Relaxed surfaces of Y3Pt8Al19 (P63/mmc)

Miller indices refer to the conventional cell with roughly a = 8.6 Å, c = 16.3 Å. A slab's termination, or an adsorbate's site, needn't be the most stable one. Unless it was free, the lattice is the bulk crystal's, which may come from another functional.

A (0001) slab with CO added as an adsorbate (38 Al, 1 C, 1 O, 16 Pt and 6 Y atoms), relaxed in r2SCAN with the first 48 atoms held:
62
Lattice="8.5134 0 0 -4.2567 7.3728 0 0 0 30.3818" pbc="T T F"
Al 0 2.429 6.681
Al -2.153 6.158 6.681
Al 2.153 6.158 6.681
Al 4.257 2.458 6.805
Pt 2.099 1.212 7.501
Pt 6.415 1.212 7.501
Pt 0 4.915 7.481
Pt 4.257 4.95 7.501
Al -2.121 3.69 7.797
Al 2.121 3.69 7.797
Al 0 7.365 7.797
Al 0 0 8.074
Al 2.95 1.703 9.808
Al 5.564 1.703 9.808
Al 4.257 3.967 9.808
Y 0 2.598 9.88
Y -2.006 6.074 9.88
Y 2.006 6.074 9.88
Al 0 0 11.591
Al 4.257 0.041 11.744
Al 2.164 3.666 11.744
Al 6.35 3.666 11.744
Pt 0 4.915 12.098
Pt 2.099 1.212 12.175
Pt 6.414 1.212 12.175
Pt 4.257 4.949 12.175
Al 0 2.447 13.165
Al 4.257 2.458 13.221
Al -2.137 6.149 13.165
Al 2.137 6.149 13.165
Al 2.12 1.224 14.716
Al 6.394 1.224 14.716
Al 0 4.915 14.661
Al 4.257 4.925 14.716
Pt 0 2.424 15.707
Pt -2.157 6.161 15.707
Pt 2.157 6.161 15.707
Pt 4.257 2.458 15.784
Al -2.093 3.707 16.137
Al 2.093 3.707 16.137
Al 0 7.332 16.137
Al 0 0 16.29
Y 2.25 1.299 18.002
Y 6.263 1.299 18.002
Y 4.257 4.774 18.002
Al 0 3.406 18.074
Al -1.307 5.67 18.074
Al 1.307 5.67 18.074
Al 0 0 19.59
Al 4.257 0.025 20.038
Al 2.15 3.674 20.038
Al 6.363 3.674 20.038
Pt 0 2.421 20.374
Pt -2.16 6.162 20.374
Pt 2.16 6.162 20.374
Pt 4.257 2.458 20.782
Al 0 4.915 21.004
Al 1.931 1.115 21.196
Al 6.582 1.115 21.196
Al 4.257 5.143 21.196
C 4.257 2.458 22.677
O 4.257 2.458 23.828

A (0001) slab with CO added as an adsorbate (38 Al, 1 C, 1 O, 16 Pt and 6 Y atoms), relaxed in r2SCAN with the first 48 atoms held:
62
Lattice="8.5134 0 0 -4.2567 7.3728 0 0 0 30.3818" pbc="T T F"
Al 0 2.429 6.681
Al -2.153 6.158 6.681
Al 2.153 6.158 6.681
Al 4.257 2.458 6.805
Pt 2.099 1.212 7.501
Pt 6.415 1.212 7.501
Pt 0 4.915 7.481
Pt 4.257 4.95 7.501
Al -2.121 3.69 7.797
Al 2.121 3.69 7.797
Al 0 7.365 7.797
Al 0 0 8.074
Al 2.95 1.703 9.808
Al 5.564 1.703 9.808
Al 4.257 3.967 9.808
Y 0 2.598 9.88
Y -2.006 6.074 9.88
Y 2.006 6.074 9.88
Al 0 0 11.591
Al 4.257 0.041 11.744
Al 2.164 3.666 11.744
Al 6.35 3.666 11.744
Pt 0 4.915 12.098
Pt 2.099 1.212 12.175
Pt 6.414 1.212 12.175
Pt 4.257 4.949 12.175
Al 0 2.447 13.165
Al 4.257 2.458 13.221
Al -2.137 6.149 13.165
Al 2.137 6.149 13.165
Al 2.12 1.224 14.716
Al 6.394 1.224 14.716
Al 0 4.915 14.661
Al 4.257 4.925 14.716
Pt 0 2.424 15.707
Pt -2.157 6.161 15.707
Pt 2.157 6.161 15.707
Pt 4.257 2.458 15.784
Al -2.093 3.707 16.137
Al 2.093 3.707 16.137
Al 0 7.332 16.137
Al 0 0 16.29
Y 2.25 1.299 18.002
Y 6.263 1.299 18.002
Y 4.257 4.774 18.002
Al 0 3.406 18.074
Al -1.307 5.67 18.074
Al 1.307 5.67 18.074
Al 8.512 0 19.81
Al 4.256 0.005 20.031
Al 2.141 3.689 20.083
Al 6.371 3.689 20.083
Pt -0.001 2.431 20.39
Pt 4.256 2.451 20.372
Pt -2.158 6.167 20.372
Pt 2.156 6.167 20.372
Al -0.001 4.925 21.057
Al 2.103 1.213 21.185
Al 6.409 1.213 21.186
Al 4.256 4.964 21.253
C 4.246 4.808 23.245
O 4.238 4.696 24.377

A (0001) slab (38 Al, 16 Pt and 6 Y atoms), relaxed in r2SCAN with the first 48 atoms held:
60
Lattice="8.5134 0 0 -4.2567 7.3728 0 0 0 30.3818" pbc="T T F"
Al 0 2.429 6.681
Al -2.153 6.158 6.681
Al 2.153 6.158 6.681
Al 4.257 2.458 6.805
Pt 2.099 1.212 7.501
Pt 6.415 1.212 7.501
Pt 0 4.915 7.481
Pt 4.257 4.95 7.501
Al -2.121 3.69 7.797
Al 2.121 3.69 7.797
Al 0 7.365 7.797
Al 0 0 8.074
Al 2.95 1.703 9.808
Al 5.564 1.703 9.808
Al 4.257 3.967 9.808
Y 0 2.598 9.88
Y -2.006 6.074 9.88
Y 2.006 6.074 9.88
Al 0 0 11.591
Al 4.257 0.041 11.744
Al 2.164 3.666 11.744
Al 6.35 3.666 11.744
Pt 0 4.915 12.098
Pt 2.099 1.212 12.175
Pt 6.414 1.212 12.175
Pt 4.257 4.949 12.175
Al 0 2.447 13.165
Al 4.257 2.458 13.221
Al -2.137 6.149 13.165
Al 2.137 6.149 13.165
Al 2.12 1.224 14.716
Al 6.394 1.224 14.716
Al 0 4.915 14.661
Al 4.257 4.925 14.716
Pt 0 2.424 15.707
Pt -2.157 6.161 15.707
Pt 2.157 6.161 15.707
Pt 4.257 2.458 15.784
Al -2.093 3.707 16.137
Al 2.093 3.707 16.137
Al 0 7.332 16.137
Al 0 0 16.29
Y 2.25 1.299 18.002
Y 6.263 1.299 18.002
Y 4.257 4.774 18.002
Al 0 3.406 18.074
Al -1.307 5.67 18.074
Al 1.307 5.67 18.074
Al 0 0 19.781
Al 4.257 0.012 20.081
Al 2.138 3.681 20.081
Al 6.375 3.681 20.081
Pt 0 2.421 20.379
Pt 4.257 2.458 20.399
Pt -2.16 6.162 20.379
Pt 2.16 6.162 20.379
Al 0 4.915 21.065
Al 2.094 1.209 21.197
Al 6.42 1.209 21.197
Al 4.257 4.955 21.197
